Relaxed structures from a DFT study of these cases:
- the reaction Hf(NMe2)3* + Cl* + HNMe2(g) → Hf(NMe2)4* + HCl(g) at a top Hf atom (originally bonded to 4 O and 3 Cl) on chlorinated monoclinic HfO2(-111), with 9.2 Cl per nm²
- the reaction Hf(NMe2)4* → Hf vacancy + Hf(NMe2)4(g) at a top Hf atom (originally bonded to 4 O and 3 Cl) on chlorinated monoclinic HfO2(-111), with 9.2 Cl per nm²
- the reaction Hf* + 4 Cl* → Hf vacancy + HfCl4(g) at a top Hf atom (originally bonded to 4 O and 3 Cl) on chlorinated monoclinic HfO2(-111), with 9.2 Cl per nm²
- the reaction Hf* + 4 Cl* + 4 HNMe2(g) → Hf vacancy + Hf(NMe2)4(g) + 4 HCl(g) at a top Hf atom (originally bonded to 4 O and 3 Cl) on chlorinated monoclinic HfO2(-111), with 9.2 Cl per nm²
- a top Hf atom (originally bonded to 4 O and 3 Cl) carrying 3 NMe2 (the surface has 3 Cl fewer) on chlorinated monoclinic HfO2(-111), with 9.2 Cl per nm²
- a top Hf atom (originally bonded to 4 O and 3 Cl) carrying 4 NMe2 (the surface has 4 Cl fewer) on chlorinated monoclinic HfO2(-111), with 9.2 Cl per nm²

They can include metastable forms and reference structures, such as a clean host or a free molecule. Learned potentials proposed many of the starting structures, and made any amorphous part.

A slab (C8Cl20H24Hf36N4O60), relaxed in r2SCAN+rVV10 with the first 42 atoms held:
152
Lattice="11.8704 0 0 -4.9449 11.0328 0 0 0 30" pbc="T T F"
Cl 4.511 2.11 6
Cl -1.092 5.788 6.001
Cl 5.171 9.465 6
Cl -0.351 2.509 6.469
Cl 5.913 6.187 6.468
Cl 0.31 9.863 6.469
Cl 7.944 3.608 6.684
Cl 2.34 7.286 6.684
Cl -3.265 10.963 6.684
Cl 7.888 0.628 6.99
Cl 2.283 4.305 6.99
Cl -3.322 7.982 6.99
O 10.39 0.469 8.192
Hf 9.594 2.335 8.177
O 4.785 4.146 8.191
Hf 3.989 6.012 8.177
O -0.821 7.824 8.192
Hf -1.616 9.69 8.177
Hf 3.752 2.41 8.281
Hf -1.853 6.087 8.281
Hf 4.413 9.765 8.281
O 4.139 0.48 8.472
O -1.466 4.158 8.473
O 4.799 7.835 8.473
Hf 6.124 0.074 8.667
Hf 0.519 3.752 8.666
Hf 6.784 7.429 8.666
O 1.78 2.051 8.759
O 8.045 5.729 8.76
O 2.44 9.406 8.759
Hf 0.452 0.42 8.874
Hf 6.717 4.098 8.874
Hf 1.112 7.775 8.874
O 5.896 2.092 9.122
O 0.29 5.77 9.121
O 6.556 9.447 9.121
O -0.585 2.196 9.509
O 5.681 5.873 9.509
O 0.076 9.551 9.509
O 8.383 2.891 9.671
O 2.777 6.569 9.671
O -2.828 10.246 9.671
O 3.761 2.898 10.405
O -1.841 6.578 10.351
O 4.426 10.287 10.387
O 1.024 3.834 10.733
O 7.269 7.549 10.733
O 6.617 0.238 10.771
O 0.221 0.275 10.985
O 6.492 3.958 10.965
O 0.879 7.654 11
Hf -0.113 5.683 11.236
Hf 5.435 2.063 11.278
Hf 6.091 9.353 11.252
O 4.202 0.411 11.499
O -1.367 4.067 11.505
O 4.844 7.759 11.472
Hf -0.259 2.272 11.633
Hf 5.936 5.968 11.63
Hf 8.556 3.488 11.656
Hf 0.389 9.676 11.661
Hf -2.678 10.816 11.681
O 4.015 5.357 11.813
Hf 2.895 7.169 11.78
O -1.54 9.033 11.847
Hf 8.376 0.094 11.948
O 9.671 1.692 11.871
Hf -2.817 7.43 11.885
Hf 2.774 3.771 11.989
O 8.055 5.456 12.249
O 1.784 1.771 12.3
O 2.404 9.229 12.295
O 1.585 5.57 12.488
O -3.993 9.276 12.51
O 7.272 2.05 12.568
O -1.13 6.523 12.789
O 4.547 2.92 12.898
O 5.118 10.136 12.875
O 6.037 6.249 13.589
O -0.177 2.605 13.678
O 0.463 10.214 13.721
O 3.087 7.279 13.812
O -2.334 10.881 13.811
O 7.965 0.085 14.023
O 8.984 3.755 13.96
O -3.194 7.304 13.977
O 2.333 3.633 14.069
Hf 7.613 5.479 14.308
Hf 1.579 1.609 14.423
Hf 2.229 9.048 14.484
Hf 7.838 2.07 14.641
O 0.81 7.506 14.6
Hf -3.507 9.308 14.608
O -4.718 11.029 14.641
Hf 2.062 5.691 14.708
Hf -1.041 6.92 14.717
O 6.531 3.78 14.759
Hf 5.103 10.543 14.81
Hf 4.48 3.404 14.879
O -0.171 5.074 14.971
O 9.753 1.464 15.066
O -1.564 8.856 15.083
Hf -1.211 3.397 15.183
Hf -0.727 10.724 15.246
O 3.463 1.644 15.28
O 3.898 5.165 15.285
O 3.782 9.338 15.623
Cl 6.469 8.443 15.905
Cl 6.035 1.421 16.248
Cl 9.096 6.043 16.439
Cl 0.603 2.504 16.654
Cl 0.869 9.476 16.752
Cl -2.756 10.543 16.899
Cl 8.755 3.061 16.983
Cl 1.696 6.077 17.095
H 4.087 3.336 17.204
H 4.607 4.942 17.787
H 4.148 7.149 17.834
C 4.413 3.922 18.122
H 5.364 3.451 18.422
H 3.79 8.788 18.351
H -0.788 4.646 18.495
C 4.192 7.822 18.693
H 2.817 1.851 18.82
H -0.701 7.117 18.795
H 5.252 7.979 18.949
N 3.419 3.86 19.131
C -0.391 4.557 19.523
C 3.222 2.507 19.608
H 0.182 3.625 19.571
C -0.31 6.928 19.811
N 3.448 7.303 19.822
N 0.428 5.689 19.873
H 4.165 2.056 19.954
Hf 2.46 5.52 19.953
H 0.329 7.774 20.077
H -1.259 4.449 20.192
H 2.522 2.493 20.447
H -1.173 6.924 20.494
H 3.101 9.204 20.682
C 3.52 8.221 20.944
H 4.559 8.388 21.266
H 4.705 4.847 21.619
H 2.963 7.833 21.799
N 2.631 5.056 21.92
C 3.966 4.797 22.425
H 0.65 5.186 22.565
H 4.042 3.799 22.883
C 1.643 4.996 22.972
H 4.261 5.531 23.191
H 1.635 4.011 23.463
H 1.842 5.741 23.758

A slab (C8Cl20H24Hf36N4O60), relaxed in r2SCAN+rVV10 with the first 42 atoms held:
152
Lattice="11.8704 0 0 -4.9449 11.0328 0 0 0 30" pbc="T T F"
Cl 4.511 2.11 6
Cl -1.092 5.788 6.001
Cl 5.171 9.465 6
Cl -0.351 2.509 6.469
Cl 5.913 6.187 6.468
Cl 0.31 9.863 6.469
Cl 7.944 3.608 6.684
Cl 2.34 7.286 6.684
Cl -3.265 10.963 6.684
Cl 7.888 0.628 6.99
Cl 2.283 4.305 6.99
Cl -3.322 7.982 6.99
O 10.39 0.469 8.192
Hf 9.594 2.335 8.177
O 4.785 4.146 8.191
Hf 3.989 6.012 8.177
O -0.821 7.824 8.192
Hf -1.616 9.69 8.177
Hf 3.752 2.41 8.281
Hf -1.853 6.087 8.281
Hf 4.413 9.765 8.281
O 4.139 0.48 8.472
O -1.466 4.158 8.473
O 4.799 7.835 8.473
Hf 6.124 0.074 8.667
Hf 0.519 3.752 8.666
Hf 6.784 7.429 8.666
O 1.78 2.051 8.759
O 8.045 5.729 8.76
O 2.44 9.406 8.759
Hf 0.452 0.42 8.874
Hf 6.717 4.098 8.874
Hf 1.112 7.775 8.874
O 5.896 2.092 9.122
O 0.29 5.77 9.121
O 6.556 9.447 9.121
O -0.585 2.196 9.509
O 5.681 5.873 9.509
O 0.076 9.551 9.509
O 8.383 2.891 9.671
O 2.777 6.569 9.671
O -2.828 10.246 9.671
O -1.842 6.583 10.349
O 3.76 2.899 10.401
O 4.425 10.287 10.388
O 1.021 3.833 10.73
O 7.267 7.55 10.734
O 6.619 0.234 10.77
O 0.221 0.275 10.985
O 6.493 3.959 10.965
O 0.881 7.656 11.001
Hf -0.113 5.685 11.237
Hf 5.436 2.063 11.269
Hf 6.089 9.353 11.252
O 4.203 0.413 11.497
O -1.369 4.068 11.503
O 4.843 7.759 11.479
Hf -0.26 2.272 11.631
Hf 5.936 5.97 11.631
Hf 8.555 3.49 11.657
Hf 0.391 9.674 11.662
Hf -2.677 10.819 11.679
O 4.017 5.356 11.813
Hf 2.893 7.162 11.791
O -1.538 9.036 11.849
O 9.669 1.692 11.871
Hf -2.816 7.433 11.884
Hf 8.376 0.095 11.95
Hf 2.767 3.777 11.982
O 1.784 1.773 12.299
O 8.052 5.46 12.251
O 2.409 9.224 12.303
O 1.583 5.571 12.482
O -3.992 9.278 12.509
O 7.271 2.046 12.564
O -1.133 6.526 12.785
O 4.549 2.931 12.883
O 5.12 10.141 12.875
O 6.03 6.243 13.595
O -0.175 2.604 13.674
O 0.466 10.223 13.718
O 3.1 7.258 13.83
O -2.331 10.885 13.81
O 7.962 0.088 14.029
O 8.984 3.755 13.953
O -3.191 7.308 13.979
O 2.342 3.641 14.057
Hf 7.614 5.483 14.309
Hf 1.575 1.614 14.419
Hf 2.239 9.044 14.482
O 0.232 0 14.638
Hf 7.84 2.073 14.64
O 0.813 7.518 14.578
Hf -3.5 9.311 14.607
O 6.537 3.779 14.737
Hf 2.069 5.685 14.749
Hf -1.029 6.922 14.713
Hf 5.11 10.548 14.809
Hf 4.488 3.384 14.852
O -0.166 5.071 14.943
O 9.756 1.469 15.061
O -1.558 8.86 15.09
Hf -1.212 3.404 15.176
Hf -0.723 10.727 15.241
O 3.462 1.652 15.273
O 3.884 5.099 15.394
O 3.796 9.336 15.616
Cl 6.485 8.449 15.91
Cl 6.003 1.476 16.255
Cl 9.12 6.035 16.437
Cl 0.592 2.519 16.655
Cl 0.897 9.508 16.739
Cl -2.749 10.562 16.897
Cl 8.751 3.063 16.977
Cl 1.632 6.086 17.089
H 3.372 2.411 17.716
H 4.105 7.928 17.662
H 4.225 3.977 17.796
H 5.74 6.047 17.977
C 3.927 3.094 18.38
H 4.846 2.564 18.685
C 3.998 7.947 18.754
H -0.667 5.62 18.97
H 2.983 8.291 18.971
C 5.566 6.16 19.063
H 4.702 8.699 19.147
N 4.233 6.647 19.339
N 3.128 3.489 19.508
H 5.732 5.177 19.521
H 6.344 6.835 19.45
H 2.002 1.703 19.644
H 0.083 4.13 19.565
C -0.191 5.15 19.847
H 0.279 7.824 19.775
C 2.658 2.341 20.256
Hf 2.941 5.38 20.265
N 0.973 5.883 20.279
H 3.487 1.712 20.616
H -0.954 5.094 20.639
C 0.668 7.252 20.634
H 1.568 7.769 20.992
H 2.083 2.659 21.131
H -0.077 7.312 21.441
H 5.441 5.915 21.975
N 3.451 5.292 22.241
C 4.769 5.575 22.767
H 1.543 4.703 22.889
H 5.224 4.689 23.238
C 2.547 4.865 23.288
H 4.738 6.366 23.532
H 2.881 3.929 23.763
H 2.47 5.62 24.087

A slab (C8Cl20H24Hf36N4O60), relaxed in r2SCAN+rVV10 with the first 42 atoms held:
152
Lattice="11.8704 0 0 -4.9449 11.0328 0 0 0 30" pbc="T T F"
Cl 4.511 2.11 6
Cl -1.092 5.788 6.001
Cl 5.171 9.465 6
Cl -0.351 2.509 6.469
Cl 5.913 6.187 6.468
Cl 0.31 9.863 6.469
Cl 7.944 3.608 6.684
Cl 2.34 7.286 6.684
Cl -3.265 10.963 6.684
Cl 7.888 0.628 6.99
Cl 2.283 4.305 6.99
Cl -3.322 7.982 6.99
O 10.39 0.469 8.192
Hf 9.594 2.335 8.177
O 4.785 4.146 8.191
Hf 3.989 6.012 8.177
O -0.821 7.824 8.192
Hf -1.616 9.69 8.177
Hf 3.752 2.41 8.281
Hf -1.853 6.087 8.281
Hf 4.413 9.765 8.281
O 4.139 0.48 8.472
O -1.466 4.158 8.473
O 4.799 7.835 8.473
Hf 6.124 0.074 8.667
Hf 0.519 3.752 8.666
Hf 6.784 7.429 8.666
O 1.78 2.051 8.759
O 8.045 5.729 8.76
O 2.44 9.406 8.759
Hf 0.452 0.42 8.874
Hf 6.717 4.098 8.874
Hf 1.112 7.775 8.874
O 5.896 2.092 9.122
O 0.29 5.77 9.121
O 6.556 9.447 9.121
O -0.585 2.196 9.509
O 5.681 5.873 9.509
O 0.076 9.551 9.509
O 8.383 2.891 9.671
O 2.777 6.569 9.671
O -2.828 10.246 9.671
O 3.754 2.92 10.387
O -1.852 6.606 10.378
O 4.445 10.271 10.387
O 6.614 0.225 10.749
O 1.02 3.844 10.732
O 7.283 7.556 10.749
O 0.228 0.256 10.997
O 6.492 3.967 10.971
O 0.884 7.663 11.004
Hf 5.423 2.062 11.26
Hf -0.133 5.708 11.274
Hf 6.107 9.346 11.279
O 4.19 0.413 11.471
O -1.364 4.07 11.485
O 4.844 7.768 11.473
Hf -0.252 2.27 11.604
Hf 8.562 3.489 11.64
Hf 5.944 5.984 11.626
Hf 0.393 9.683 11.648
Hf -2.674 10.809 11.69
O 9.673 1.687 11.848
O 4.024 5.362 11.823
Hf 2.899 7.17 11.777
O -1.533 9.044 11.847
Hf 8.392 0.085 11.915
Hf 2.767 3.779 11.973
Hf -2.775 7.407 11.965
O 1.77 1.791 12.286
O 8.065 5.468 12.25
O 2.416 9.239 12.29
O 7.255 2.009 12.501
O 1.588 5.581 12.495
O -3.973 9.219 12.585
O -1.13 6.53 12.848
O 4.489 2.876 12.872
O 5.147 10.169 12.901
O 6.069 6.291 13.586
O -0.221 2.551 13.66
O 0.526 10.301 13.691
O 8.984 3.667 13.817
O 3.094 7.304 13.806
O -2.366 10.944 13.801
O 8.035 0.128 13.999
O 2.307 3.642 14.077
O -3.169 7.193 14.225
Hf 7.606 5.431 14.278
Hf 1.579 1.629 14.418
Hf 7.781 2.093 14.54
O 6.458 3.735 14.545
Hf 2.248 9.069 14.469
O 0.212 0.026 14.685
Hf 2.07 5.715 14.714
O 0.851 7.532 14.659
Hf -3.516 9.323 14.66
Hf 4.449 3.419 14.845
Hf -1.01 6.985 14.897
O -1.518 8.957 14.857
Hf 5.072 10.641 14.852
O -0.21 5.077 14.97
Hf -1.216 3.404 15.117
O 3.927 5.206 15.2
Hf -0.704 10.767 15.201
O 3.47 1.663 15.308
O 9.585 1.565 15.394
O 3.795 9.38 15.616
Cl 6.453 8.498 15.952
Cl 6.146 1.529 16.303
Cl 8.603 4.281 16.545
Cl 0.547 2.516 16.646
Cl 0.877 9.56 16.718
Cl -2.698 10.506 16.88
H 4.294 3.502 17.118
Cl 1.778 5.975 17.12
Cl -1.766 6.997 17.175
H 4.753 5.132 17.689
H 4.13 7.313 17.846
C 4.663 4.096 18.022
H 5.665 3.681 18.221
H 3.67 8.904 18.43
H 3.243 1.92 18.746
C 4.197 7.979 18.709
H -0.668 4.664 18.916
H 5.258 8.238 18.854
N 3.765 3.94 19.098
C 3.673 2.563 19.532
H 0.56 3.552 19.546
H 4.661 2.147 19.79
C -0.055 4.422 19.8
H -0.637 7.055 19.764
N 3.632 7.377 19.898
Hf 2.794 5.519 20.058
N 0.775 5.536 20.191
H 3.038 2.48 20.417
H -0.742 4.121 20.606
C 0.001 6.695 20.582
H 3.174 9.217 20.841
H 0.664 7.515 20.872
C 3.729 8.284 21.026
H 4.774 8.566 21.228
H -0.651 6.471 21.44
H 5.242 5.119 21.5
H 3.326 7.823 21.93
N 3.195 5.047 21.987
C 4.591 4.946 22.364
H 4.833 3.952 22.768
H 1.279 4.911 22.804
C 2.32 4.833 23.116
H 4.862 5.687 23.132
H 2.473 3.839 23.565
H 2.497 5.572 23.914

A slab (C8Cl20H24Hf36N4O60), relaxed in r2SCAN+rVV10 with the first 42 atoms held:
152
Lattice="11.8704 0 0 -4.9449 11.0328 0 0 0 30" pbc="T T F"
Cl 4.511 2.11 6
Cl -1.092 5.788 6.001
Cl 5.171 9.465 6
Cl -0.351 2.509 6.469
Cl 5.913 6.187 6.468
Cl 0.31 9.863 6.469
Cl 7.944 3.608 6.684
Cl 2.34 7.286 6.684
Cl -3.265 10.963 6.684
Cl 7.888 0.628 6.99
Cl 2.283 4.305 6.99
Cl -3.322 7.982 6.99
O 10.39 0.469 8.192
Hf 9.594 2.335 8.177
O 4.785 4.146 8.191
Hf 3.989 6.012 8.177
O -0.821 7.824 8.192
Hf -1.616 9.69 8.177
Hf 3.752 2.41 8.281
Hf -1.853 6.087 8.281
Hf 4.413 9.765 8.281
O 4.139 0.48 8.472
O -1.466 4.158 8.473
O 4.799 7.835 8.473
Hf 6.124 0.074 8.667
Hf 0.519 3.752 8.666
Hf 6.784 7.429 8.666
O 1.78 2.051 8.759
O 8.045 5.729 8.76
O 2.44 9.406 8.759
Hf 0.452 0.42 8.874
Hf 6.717 4.098 8.874
Hf 1.112 7.775 8.874
O 5.896 2.092 9.122
O 0.29 5.77 9.121
O 6.556 9.447 9.121
O -0.585 2.196 9.509
O 5.681 5.873 9.509
O 0.076 9.551 9.509
O 8.383 2.891 9.671
O 2.777 6.569 9.671
O -2.828 10.246 9.671
O 3.741 2.902 10.422
O -1.843 6.549 10.36
O 4.437 10.302 10.368
O 7.283 7.554 10.721
O 6.593 0.235 10.765
O 1.032 3.813 10.751
O 0.233 0.266 10.992
O 6.493 3.976 10.956
O 0.893 7.655 11.002
Hf -0.084 5.677 11.238
Hf 5.394 2.074 11.298
Hf 6.094 9.356 11.274
O 4.84 7.783 11.436
O 4.182 0.398 11.525
Hf -0.238 2.258 11.611
O -1.343 4.074 11.559
Hf 5.945 5.975 11.605
Hf 8.555 3.539 11.65
Hf 0.391 9.671 11.658
Hf -2.683 10.78 11.712
O 4.029 5.363 11.803
Hf 2.913 7.17 11.763
O -1.545 9.019 11.845
Hf 8.385 0.118 11.886
O 9.657 1.73 11.86
Hf -2.81 7.396 11.903
Hf 2.821 3.749 12.063
O 8.013 5.487 12.289
O 2.425 9.26 12.279
O 1.782 1.739 12.363
O 7.247 2.077 12.499
O 1.624 5.557 12.488
O -4.018 9.207 12.571
O -1.082 6.553 12.77
O 4.555 2.921 12.932
O 5.139 10.244 12.861
O 6.007 6.4 13.544
O -0.264 2.371 13.692
O 0.484 10.201 13.718
O 3.102 7.335 13.785
O 8.919 3.756 13.918
O -2.405 10.771 13.85
O 7.985 0.162 13.975
O -3.079 7.23 14.031
O 2.294 3.572 14.163
Hf 7.476 5.617 14.401
Hf 2.305 9.072 14.446
Hf 1.607 1.539 14.49
Hf 7.686 2.16 14.512
O 0.82 7.561 14.505
O -0.093 5.024 14.733
Hf 2.049 5.718 14.677
Hf -0.985 6.884 14.709
Hf -3.534 9.208 14.695
O 6.489 3.85 14.821
Hf 5.018 10.817 14.791
O -4.81 10.863 14.823
Hf -1.209 3.433 15.027
O 3.536 1.536 15.133
Hf 4.414 3.459 15.092
O 3.914 5.289 15.093
O -1.574 8.798 15.201
Hf -0.705 10.662 15.246
O 9.446 1.713 15.456
O 3.998 9.378 15.506
Cl 6.879 7.729 16.107
Cl 6.183 1.377 16.268
Cl 9.378 5.378 16.428
Cl 0.448 2.507 16.643
Cl 0.992 9.454 16.71
Cl -2.77 10.629 16.895
Cl 1.525 6.063 17.016
Cl 3.959 3.407 17.447
H 6.535 5.001 17.596
H 4.519 6.357 18.074
H 7.493 6.062 18.645
C 6.843 5.173 18.652
H 7.448 4.315 18.962
H 5.749 2.047 19.134
C 4.912 6.483 19.095
H 5.501 7.414 19.113
H 7.479 1.759 19.377
H 1.729 4.056 19.383
H 2.475 1.682 19.46
N 5.707 5.346 19.51
H 4.056 6.626 19.76
C 6.493 1.712 19.87
H 6.284 0.652 20.083
C 2.093 4.145 20.418
C 2.82 1.868 20.49
H 2.387 5.189 20.57
H 3.665 1.203 20.687
N 3.2 3.249 20.681
Hf 5.068 4.017 20.946
N 6.44 2.533 21.062
H 1.247 3.946 21.093
H 2.003 1.577 21.167
H 8.428 2.178 21.685
C 7.396 2.125 22.064
H 6.817 6.035 22.232
H 7.224 1.089 22.39
N 5.018 5.049 22.694
H 7.323 2.771 22.94
C 6.06 6.004 23.02
H 5.657 7.023 23.134
H 3.201 4.313 23.432
C 3.986 5.018 23.709
H 3.525 6.008 23.848
H 6.565 5.747 23.963
H 4.389 4.711 24.686

A slab (C8Cl20H24Hf36N4O60), relaxed in r2SCAN+rVV10 with the first 42 atoms held:
152
Lattice="11.8704 0 0 -4.9449 11.0328 0 0 0 30" pbc="T T F"
Cl 4.511 2.11 6
Cl -1.092 5.788 6.001
Cl 5.171 9.465 6
Cl -0.351 2.509 6.469
Cl 5.913 6.187 6.468
Cl 0.31 9.863 6.469
Cl 7.944 3.608 6.684
Cl 2.34 7.286 6.684
Cl -3.265 10.963 6.684
Cl 7.888 0.628 6.99
Cl 2.283 4.305 6.99
Cl -3.322 7.982 6.99
O 10.39 0.469 8.192
Hf 9.594 2.335 8.177
O 4.785 4.146 8.191
Hf 3.989 6.012 8.177
O -0.821 7.824 8.192
Hf -1.616 9.69 8.177
Hf 3.752 2.41 8.281
Hf -1.853 6.087 8.281
Hf 4.413 9.765 8.281
O 4.139 0.48 8.472
O -1.466 4.158 8.473
O 4.799 7.835 8.473
Hf 6.124 0.074 8.667
Hf 0.519 3.752 8.666
Hf 6.784 7.429 8.666
O 1.78 2.051 8.759
O 8.045 5.729 8.76
O 2.44 9.406 8.759
Hf 0.452 0.42 8.874
Hf 6.717 4.098 8.874
Hf 1.112 7.775 8.874
O 5.896 2.092 9.122
O 0.29 5.77 9.121
O 6.556 9.447 9.121
O -0.585 2.196 9.509
O 5.681 5.873 9.509
O 0.076 9.551 9.509
O 8.383 2.891 9.671
O 2.777 6.569 9.671
O -2.828 10.246 9.671
O 3.771 2.919 10.367
O -1.875 6.585 10.409
O 4.445 10.287 10.378
O 6.62 0.202 10.738
O 1.001 3.853 10.727
O 7.287 7.548 10.749
O 0.232 0.278 10.995
O 6.491 3.98 10.967
O 0.878 7.645 10.992
Hf 5.465 2.007 11.233
Hf -0.172 5.699 11.242
Hf 6.111 9.371 11.264
O 4.842 7.758 11.385
O 4.206 0.401 11.478
O -1.411 4.094 11.51
Hf -0.285 2.295 11.642
Hf 5.971 5.969 11.573
Hf 8.51 3.513 11.726
Hf 2.913 7.196 11.717
Hf 0.387 9.654 11.659
Hf -2.678 10.813 11.699
O -1.553 9.03 11.837
Hf 8.388 0.096 11.936
O 9.662 1.704 11.861
Hf 2.786 3.758 11.922
O 4.062 5.359 11.869
Hf -2.827 7.426 12.01
O 1.776 1.816 12.298
O 2.443 9.207 12.261
O 7.938 5.525 12.387
O 7.23 1.988 12.479
O 1.576 5.567 12.458
O -3.959 9.266 12.556
O 4.505 2.821 12.821
O -1.077 6.566 12.889
O 5.151 10.161 12.864
O -0.172 2.75 13.658
O 0.474 10.069 13.67
O 3.023 7.242 13.757
O -2.278 10.951 13.817
O 8.883 3.612 13.858
O 7.987 0.058 13.999
O 2.537 3.738 14.035
Cl 5.808 6.811 13.953
O -3.188 7.349 14.169
Hf 1.519 1.677 14.416
O 0.27 0.091 14.514
Hf 1.917 5.695 14.529
Hf 2.248 9.035 14.479
Hf 7.656 2.003 14.635
O 6.456 3.861 14.565
Hf 7.814 5.39 14.648
Hf -3.414 9.382 14.69
Hf 4.552 3.171 14.764
Hf 5.128 10.621 14.81
Hf -1.064 6.905 14.873
O 0.097 5.056 14.992
O 0.916 7.462 15.03
O 5.733 1.469 15.081
O 9.717 1.516 15.114
O -1.464 8.897 15.113
Hf -1.333 3.505 15.175
Hf -0.624 10.901 15.191
O 3.319 1.721 15.415
O -2.25 5.356 15.54
O 3.857 9.275 15.524
Cl 3.683 5.135 16.276
Cl 6.585 9.024 16.266
Cl 0.466 2.483 16.644
Cl 1.099 9.973 16.732
Cl 6.949 5.975 16.843
Cl 8.294 2.987 16.888
Cl -2.57 10.607 16.933
H -0.783 6.972 17.139
H -0.891 4.658 17.708
H -1.846 8.149 17.985
C -1.257 7.242 18.134
H 5.02 8.525 18.467
H 5.982 3.037 18.674
H 5.348 4.686 18.727
C -1.236 4.959 18.717
N -2.018 6.164 18.65
H -0.365 7.496 18.732
H 5.005 6.825 18.931
H -1.811 4.124 19.125
H 7.008 9.925 19.161
C 5.84 3.918 19.325
H -0.319 5.074 19.319
C 5.331 7.817 19.251
N 6.758 7.847 19.484
Hf 7.987 6.213 19.575
N 7.093 4.392 19.865
C 7.194 9.155 19.926
H 7.971 2.478 20.109
H 5.144 3.619 20.124
H -3.603 9.156 20.141
H 4.769 8.075 20.162
C 7.707 3.373 20.695
H 6.672 9.471 20.843
H -1.041 6.495 21.086
H 8.617 3.754 21.164
N 8.765 6.514 21.432
H 7.031 3.046 21.499
C -1.747 6.579 21.913
H 6.789 6.622 22.15
H -1.546 7.528 22.434
C 7.817 6.653 22.521
H -1.527 5.773 22.632
H 7.948 7.607 23.054
H 7.926 5.846 23.263

A slab (C8Cl20H24Hf36N4O60), relaxed in r2SCAN+rVV10 with the first 42 atoms held:
152
Lattice="11.8704 0 0 -4.9449 11.0328 0 0 0 30" pbc="T T F"
Cl 4.511 2.11 6
Cl -1.092 5.788 6.001
Cl 5.171 9.465 6
Cl -0.351 2.509 6.469
Cl 5.913 6.187 6.468
Cl 0.31 9.863 6.469
Cl 7.944 3.608 6.684
Cl 2.34 7.286 6.684
Cl -3.265 10.963 6.684
Cl 7.888 0.628 6.99
Cl 2.283 4.305 6.99
Cl -3.322 7.982 6.99
O 10.39 0.469 8.192
Hf 9.594 2.335 8.177
O 4.785 4.146 8.191
Hf 3.989 6.012 8.177
O -0.821 7.824 8.192
Hf -1.616 9.69 8.177
Hf 3.752 2.41 8.281
Hf -1.853 6.087 8.281
Hf 4.413 9.765 8.281
O 4.139 0.48 8.472
O -1.466 4.158 8.473
O 4.799 7.835 8.473
Hf 6.124 0.074 8.667
Hf 0.519 3.752 8.666
Hf 6.784 7.429 8.666
O 1.78 2.051 8.759
O 8.045 5.729 8.76
O 2.44 9.406 8.759
Hf 0.452 0.42 8.874
Hf 6.717 4.098 8.874
Hf 1.112 7.775 8.874
O 5.896 2.092 9.122
O 0.29 5.77 9.121
O 6.556 9.447 9.121
O -0.585 2.196 9.509
O 5.681 5.873 9.509
O 0.076 9.551 9.509
O 8.383 2.891 9.671
O 2.777 6.569 9.671
O -2.828 10.246 9.671
O 3.771 2.919 10.367
O -1.874 6.586 10.409
O 4.444 10.287 10.378
O 6.62 0.201 10.738
O 1 3.853 10.727
O 7.287 7.548 10.749
O 0.232 0.278 10.996
O 6.491 3.98 10.967
O 0.878 7.646 10.992
Hf 5.465 2.007 11.232
Hf -0.173 5.699 11.242
Hf 6.11 9.371 11.265
O 4.842 7.759 11.385
O 4.206 0.401 11.478
O -1.411 4.094 11.51
Hf -0.285 2.295 11.642
Hf 5.972 5.97 11.573
Hf 8.51 3.512 11.726
Hf 2.913 7.196 11.717
Hf 0.387 9.654 11.659
Hf -2.678 10.813 11.698
O -1.553 9.03 11.837
Hf 8.387 0.096 11.936
O 9.662 1.704 11.862
Hf 2.786 3.759 11.921
O 4.062 5.359 11.869
Hf -2.827 7.426 12.01
O 1.776 1.816 12.298
O 2.443 9.208 12.262
O 7.937 5.524 12.388
O 7.229 1.988 12.478
O 1.576 5.568 12.457
O -3.959 9.266 12.556
O 4.504 2.82 12.82
O -1.076 6.566 12.888
O 5.151 10.162 12.864
O -0.172 2.75 13.659
O 0.475 10.068 13.67
O 3.025 7.242 13.757
O -2.277 10.95 13.817
O 8.882 3.611 13.859
O 7.989 0.06 14
O 2.537 3.738 14.035
Cl 5.808 6.811 13.953
O -3.188 7.348 14.169
Hf 1.52 1.678 14.416
O 0.27 0.091 14.516
Hf 1.918 5.696 14.529
Hf 2.249 9.035 14.479
Hf 7.655 2.003 14.636
O 6.454 3.862 14.563
Hf 7.813 5.39 14.647
Hf -3.414 9.382 14.69
Hf 4.552 3.171 14.762
Hf 5.128 10.623 14.81
Hf -1.065 6.904 14.873
O 0.098 5.057 14.991
O 0.917 7.463 15.027
O 5.731 1.468 15.077
O 9.718 1.518 15.119
O -1.464 8.896 15.113
Hf -1.331 3.505 15.177
Hf -0.625 10.901 15.191
O 3.319 1.721 15.415
O -2.251 5.355 15.539
O 3.857 9.276 15.525
Cl 3.683 5.135 16.276
Cl 6.584 9.024 16.265
Cl 0.471 2.481 16.643
Cl 1.1 9.974 16.732
Cl 6.95 5.976 16.845
Cl 8.272 2.977 16.892
Cl -2.568 10.605 16.935
H -0.729 6.938 17.128
H -0.94 4.614 17.672
H -1.782 8.141 17.953
C -1.212 7.224 18.112
H 5.049 8.577 18.494
N -1.999 6.162 18.627
H 5.974 3.073 18.718
C -1.248 4.94 18.688
H -0.323 7.465 18.72
H 5.356 4.729 18.765
H 5.021 6.872 18.942
H -1.832 4.124 19.121
H 7.05 9.948 19.155
H -0.31 5.037 19.26
C 5.36 7.859 19.268
C 5.847 3.96 19.364
N 6.789 7.874 19.489
Hf 8.013 6.237 19.569
N 7.111 4.425 19.887
C 7.242 9.18 19.92
H 7.968 2.505 20.146
H -3.553 9.174 20.119
H 5.158 3.674 20.173
H 4.808 8.114 20.187
C 7.723 3.412 20.723
H 6.735 9.503 20.843
H -0.997 6.456 21.043
H 8.644 3.787 21.176
N 8.816 6.545 21.415
H 7.054 3.104 21.541
C -1.69 6.542 21.881
H 6.855 6.734 22.158
H -1.447 7.466 22.428
C 7.887 6.704 22.518
H -1.492 5.706 22.572
H 8.073 7.636 23.073
H 7.963 5.874 23.239
